Relaxed crystal structures

CaAlO(BO3) (P-6), relaxed in r2SCAN:
{"group": "P-6", "cell": {"a": 4.859, "c": 3.598}, "sites": [["Al", "1a", 0, 0, 0], ["O", "1b", 0, 0, 0.5], ["B", "1c", "1/3", "2/3", 0], ["Ca", "1f", "2/3", "1/3", 0.5], ["O", "3j", 0.372, 0.4059, 0]]}

LiAlSiO4 (I-4), relaxed in r2SCAN:
{"group": "I-4", "cell": {"a": 4.462, "c": 8.02}, "sites": [["Al", "2a", 0, 0, 0], ["Li", "2d", 0, 0.5, 0.75], ["Si", "2c", 0, 0.5, 0.25], ["O", "8g", 0.1744, 0.2536, 0.1352]]}

SrAlO(BO3) (P-6), relaxed in r2SCAN:
{"group": "P-6", "cell": {"a": 4.96, "c": 3.725}, "sites": [["Al", "1a", 0, 0, 0], ["O", "1b", 0, 0, 0.5], ["B", "1c", "1/3", "2/3", 0], ["Sr", "1f", "2/3", "1/3", 0.5], ["O", "3j", 0.3504, 0.3992, 0]]}

LiAlSiO4 (R3), relaxed in r2SCAN:
{"group": "R3", "cell": {"a": 5.027, "c": 13.461}, "sites": [["Al", "3a", 0, 0, 0], ["Si", "3a", 0, 0, 0.2451], ["O", "3a", 0, 0, 0.1269], ["Li", "3a", 0, 0, 0.6061], ["O", "9b", 0.3039, 0.3477, 0.9535]]}

KAlSiO4 (R3), relaxed in r2SCAN:
{"group": "R3", "cell": {"a": 5.261, "c": 13.396}, "sites": [["Al", "3a", 0, 0, 0], ["Si", "3a", 0, 0, 0.2504], ["O", "3a", 0, 0, 0.1299], ["K", "3a", 0, 0, 0.4902], ["O", "9b", 0.2611, 0.3475, 0.9575]]}
